Relaxed structures from a DFT study of these cases:
- an inhibitor layer of isopropanol (bound by iPrOH → C3H7O* + H*, opening a bond of the surface) on amorphous Si3N4 with 4.3 NH2 and 4.3 NH per nm²
- a full inhibitor layer of isopropanol (bound by iPrOH → C3H7O* + H*, opening a bond of the surface) on amorphous Si3N4 with 4.3 NH2 and 4.3 NH per nm²

They can include metastable forms and reference structures, such as a clean host or a free molecule. Learned potentials proposed many of the starting structures, and made any amorphous part.

A slab (H28N46Si31), relaxed in r2SCAN+rVV10 with the first 39 atoms held:
105
Lattice="10.7284 0 0 0.5929 10.8538 0 0 0 27.5" pbc="T T F"
H 2.188 4.547 6
H 5.754 2.33 6.18
H 10.494 4.261 6.169
H 3.997 7.335 6.398
H 6.981 8.052 6.417
H 3.483 2.948 6.589
H 6.258 10.457 6.727
H 5.228 4.859 6.786
Si 1.007 4.577 6.898
H 1.956 8.568 7.009
H 10.335 1.802 7.178
N 3.734 6.919 7.282
Si 5.192 1.868 7.478
N 3.711 2.662 7.536
N 8.811 6.255 7.483
H 2.967 10.382 7.474
N 5.474 0.144 7.553
H 8.732 0.884 7.605
H 11.187 8.916 7.608
N 0.959 6.191 7.706
Si 7.428 7.49 7.714
N 8.138 0.096 7.828
Si 4.791 5.75 7.882
Si 2.231 7.385 7.867
N 10.335 8.554 8.019
N 1.193 3.546 8.275
Si 10.277 6.88 8.401
N 3.258 10.443 8.433
Si 10.619 2.415 8.501
N 6.178 6.616 8.522
Si 6.697 0.455 8.707
N 6.376 2.136 8.839
Si 2.889 3.427 8.774
Si 9.291 9.658 8.783
Si 8.696 4.95 8.914
N 7.897 8.588 8.904
N 9.094 3.269 8.985
N 3.942 4.813 9.137
N 2.371 7.853 9.543
Si 2.262 0.796 9.617
N 0.541 1.137 9.56
Si 3.484 9.262 9.629
Si 7.499 3.027 9.84
N 9.796 5.969 9.783
N 7.277 4.74 9.898
N 3.079 2.261 9.998
N 4.979 8.626 9.997
Si 6.638 8.918 10.038
Si 6.422 6.198 10.214
N 7.103 10.531 10.344
N 9.649 10.523 10.317
Si 3.922 5.09 10.826
N 3.427 10.559 10.808
Si 10.533 0.269 10.904
Si 1.965 7.062 11.103
N 7.032 7.589 11.097
N 5.012 6.282 11.248
N 2.298 5.337 11.285
Si 10.03 5.746 11.439
N 7.795 2.451 11.458
Si 8.427 10.338 11.509
Si 3.656 2.448 11.623
N 4.642 3.788 11.596
Si 4.702 7.943 11.611
N 0.963 9.673 11.607
N 10.509 4.11 11.784
N 11.109 7.046 11.76
N 3.036 7.985 12.143
N 4.74 1.267 12.247
N 10.505 1.355 12.276
Si 9.449 2.756 12.271
Si 4.376 10.703 12.267
Si 1.426 4.237 12.368
Si 10.636 8.571 12.42
N 8.959 8.858 12.369
Si 6.456 1.77 12.544
H 5.111 4.003 12.472
N 8.74 6.035 12.527
Si 7.914 7.512 12.541
N 2.222 2.706 12.578
N 5.264 9.275 12.584
Si 2.142 9.358 12.834
N 7.39 0.384 12.901
H 8.495 5.295 13.172
Si 1.305 1.396 13.275
N 2.942 10.811 13.318
H 5.762 9.127 13.455
H 7.861 10.664 13.723
N 6.216 2.89 13.819
N 9.071 3.213 13.911
N 0.859 8.8 13.874
N 1.29 4.835 13.999
N 7.018 7.627 14.029
H 0.984 5.797 14.072
H 7.028 3.353 14.205
H 6.303 6.924 14.179
H 9.839 3.757 14.296
H 8.888 2.43 14.528
H 5.489 2.698 14.491
H 2.12 4.71 14.564
H 0.972 8.121 14.612
H 7.614 7.643 14.848
N 1.019 1.72 14.927
H 0.597 2.588 15.215
H 0.729 0.946 15.506

A slab (C6H44N46O2Si31), relaxed in r2SCAN+rVV10 with the first 39 atoms held:
129
Lattice="10.7284 0 0 0.5929 10.8538 0 0 0 27.5" pbc="T T F"
H 2.188 4.547 6
H 5.754 2.33 6.18
H 10.494 4.261 6.169
H 3.997 7.335 6.398
H 6.981 8.052 6.417
H 3.483 2.948 6.589
H 6.258 10.457 6.727
H 5.228 4.859 6.786
Si 1.007 4.577 6.898
H 1.956 8.568 7.009
H 10.335 1.802 7.178
N 3.734 6.919 7.282
Si 5.192 1.868 7.478
N 3.711 2.662 7.536
N 8.811 6.255 7.483
H 2.967 10.382 7.474
N 5.474 0.144 7.553
H 8.732 0.884 7.605
H 11.187 8.916 7.608
N 0.959 6.191 7.706
Si 7.428 7.49 7.714
N 8.138 0.096 7.828
Si 4.791 5.75 7.882
Si 2.231 7.385 7.867
N 10.335 8.554 8.019
N 1.193 3.546 8.275
Si 10.277 6.88 8.401
N 3.258 10.443 8.433
Si 10.619 2.415 8.501
N 6.178 6.616 8.522
Si 6.697 0.455 8.707
N 6.376 2.136 8.839
Si 2.889 3.427 8.774
Si 9.291 9.658 8.783
Si 8.696 4.95 8.914
N 7.897 8.588 8.904
N 9.094 3.269 8.985
N 3.942 4.813 9.137
N 2.371 7.853 9.543
N 0.52 1.158 9.545
Si 2.232 0.786 9.612
Si 3.476 9.245 9.62
Si 7.536 3.028 9.797
N 9.799 5.953 9.785
N 7.256 4.73 9.859
N 3.073 2.23 10.004
Si 6.621 8.901 10.042
N 4.949 8.605 10.062
Si 6.432 6.188 10.217
N 7.006 10.534 10.339
N 9.518 10.688 10.289
Si 10.434 0.336 10.843
Si 3.956 5.006 10.846
N 3.321 10.52 10.815
Si 1.975 7 11.106
N 7.03 7.581 11.093
N 2.33 5.272 11.292
N 5.032 6.212 11.266
N 0.84 9.655 11.3
N 8.073 2.581 11.378
Si 10.046 5.743 11.444
H 1.838 9.612 11.421
Si 8.317 10.44 11.496
N 4.627 3.668 11.616
Si 4.674 7.861 11.648
Si 3.616 2.346 11.665
N 0.395 7.038 11.734
N 10.581 4.143 11.857
H 7.314 2.661 12.05
N 2.988 7.892 12.205
N 10.484 1.312 12.287
Si 9.553 2.793 12.286
Si 10.654 8.613 12.288
N 8.971 8.934 12.261
Si 4.139 10.538 12.325
N 4.481 1.09 12.44
H 5.26 3.815 12.394
Si 1.49 4.19 12.421
N 8.709 6.037 12.478
Si 7.953 7.566 12.523
N 2.172 2.589 12.603
N 5.178 9.189 12.658
N 7.236 0.377 12.946
Si 1.225 1.244 13.295
H 8.696 5.497 13.331
N 2.765 10.593 13.399
Si 5.805 1.14 13.521
Si 2.403 8.881 13.601
H 5.305 9.036 13.65
H 8.35 10.817 13.713
N 0.704 8.75 13.833
N 6.15 2.773 13.93
N 9.082 3.088 13.946
N 1.465 4.814 14.047
H 7.114 3.059 14.114
H 1.245 5.802 14.115
N 7.261 7.627 14.095
H 9.686 3.782 14.376
H 6.591 6.927 14.383
H 9.161 2.251 14.515
H 5.491 3.277 14.507
H 7.041 8.522 14.503
H 2.323 4.657 14.562
H 11.135 8.12 14.567
O 5.375 0.317 14.903
N 0.824 1.579 14.941
O 3.197 8.24 14.887
H 0.728 2.561 15.169
H 1.49 1.163 15.578
H 3.97 9.827 15.926
H 8.131 9.896 15.916
H 6.779 1.395 15.98
C 6.042 0.597 16.144
C 3.414 8.904 16.136
H 1.482 9.899 16.203
H 5.174 7.697 16.455
C 7.366 10.212 16.628
H 4.498 1.974 16.75
C 2.102 9.249 16.823
H 6.666 9.388 16.773
C 4.26 7.973 16.983
H 1.537 8.336 17.032
C 5.02 1.101 17.147
H 3.701 7.059 17.198
H 4.278 0.328 17.358
H 7.863 10.411 17.58
H 2.293 9.755 17.772
H 4.533 8.444 17.929
H 5.503 1.38 18.085

A slab (C3H36N46OSi31), relaxed in r2SCAN+rVV10 with the first 39 atoms held:
117
Lattice="10.7284 0 0 0.5929 10.8538 0 0 0 27.5" pbc="T T F"
H 2.188 4.547 6
H 5.754 2.33 6.18
H 10.494 4.261 6.169
H 3.997 7.335 6.398
H 6.981 8.052 6.417
H 3.483 2.948 6.589
H 6.258 10.457 6.727
H 5.228 4.859 6.786
Si 1.007 4.577 6.898
H 1.956 8.568 7.009
H 10.335 1.802 7.178
N 3.734 6.919 7.282
Si 5.192 1.868 7.478
N 3.711 2.662 7.536
N 8.811 6.255 7.483
H 2.967 10.382 7.474
N 5.474 0.144 7.553
H 8.732 0.884 7.605
H 11.187 8.916 7.608
N 0.959 6.191 7.706
Si 7.428 7.49 7.714
N 8.138 0.096 7.828
Si 4.791 5.75 7.882
Si 2.231 7.385 7.867
N 10.335 8.554 8.019
N 1.193 3.546 8.275
Si 10.277 6.88 8.401
N 3.258 10.443 8.433
Si 10.619 2.415 8.501
N 6.178 6.616 8.522
Si 6.697 0.455 8.707
N 6.376 2.136 8.839
Si 2.889 3.427 8.774
Si 9.291 9.658 8.783
Si 8.696 4.95 8.914
N 7.897 8.588 8.904
N 9.094 3.269 8.985
N 3.942 4.813 9.137
N 2.371 7.853 9.543
Si 2.236 0.792 9.617
N 0.52 1.129 9.556
Si 3.467 9.257 9.633
Si 7.534 3.03 9.792
N 9.796 5.954 9.781
N 7.256 4.732 9.863
N 3.069 2.246 10.015
N 4.957 8.626 10.043
Si 6.628 8.906 10.041
Si 6.427 6.193 10.213
N 7.047 10.537 10.339
N 9.603 10.561 10.323
Si 3.951 5.043 10.841
N 3.338 10.537 10.819
Si 10.508 0.258 10.907
Si 1.951 7.039 11.095
N 7.04 7.576 11.078
N 8.096 2.554 11.348
N 2.331 5.322 11.296
N 5.023 6.248 11.262
Si 10.021 5.74 11.439
Si 8.345 10.414 11.504
N 4.655 3.713 11.603
Si 4.664 7.9 11.633
N 0.904 9.647 11.609
Si 3.642 2.394 11.663
N 11.088 7.04 11.734
N 10.585 4.152 11.834
H 7.35 2.547 12.034
N 2.987 7.953 12.165
N 10.541 1.345 12.276
Si 9.572 2.793 12.258
N 8.893 8.909 12.342
Si 4.199 10.596 12.308
N 4.534 1.144 12.414
H 5.254 3.882 12.402
Si 1.486 4.253 12.415
Si 10.55 8.556 12.383
N 8.688 6.021 12.484
Si 7.887 7.528 12.548
N 2.219 2.687 12.626
N 5.201 9.222 12.627
N 7.294 0.414 12.93
Si 2.028 9.285 12.872
Si 1.267 1.364 13.301
H 8.637 5.425 13.298
N 2.819 10.723 13.384
Si 5.845 1.123 13.524
H 5.38 9.096 13.613
H 8.382 10.841 13.708
N 9.077 3.113 13.908
N 0.731 8.738 13.871
N 6.154 2.719 14.05
N 1.397 4.886 14.037
H 1.092 5.852 14.078
N 7.158 7.562 14.097
H 7.113 3.043 14.195
H 9.703 3.792 14.332
H 6.561 6.828 14.441
H 9.157 2.281 14.485
H 5.477 3.231 14.593
H 2.262 4.81 14.56
H 0.783 8.061 14.617
H 7.013 8.434 14.582
O 5.439 0.128 14.788
N 0.815 1.684 14.929
H 0.82 2.652 15.223
H 1.283 1.107 15.61
H 3.614 1.781 15.827
H 3.209 0.111 16.214
C 5.317 0.492 16.163
H 6.001 1.326 16.369
C 3.893 0.929 16.451
H 5.661 9.301 16.78
H 7.348 9.852 16.763
C 6.322 10.145 16.993
H 3.773 1.207 17.501
H 6.259 10.369 18.059
